Relaxed structures from a DFT study of a free-standing 0.42 nm thick (110) film of Al (Fm-3m); 3 atomic layers

They can include metastable forms, forms that only their symmetry keeps from distorting, and reference structures, such as a clean host or a free molecule. Many lattices were held, and may come from another functional.

A film (3 Al atoms), relaxed in PBEsol:
3
Lattice="2.8202 0 0 0 3.9884 0 0 0 17.8" pbc="T T F"
Al 0 0 7.49
Al 1.41 1.994 8.9
Al 0 0 10.31

A film (3 Al atoms), relaxed in r2SCAN:
3
Lattice="2.8202 0 0 0 3.9884 0 0 0 17.8" pbc="T T F"
Al 0 0 7.505
Al 1.41 1.994 8.9
Al 0 0 10.295
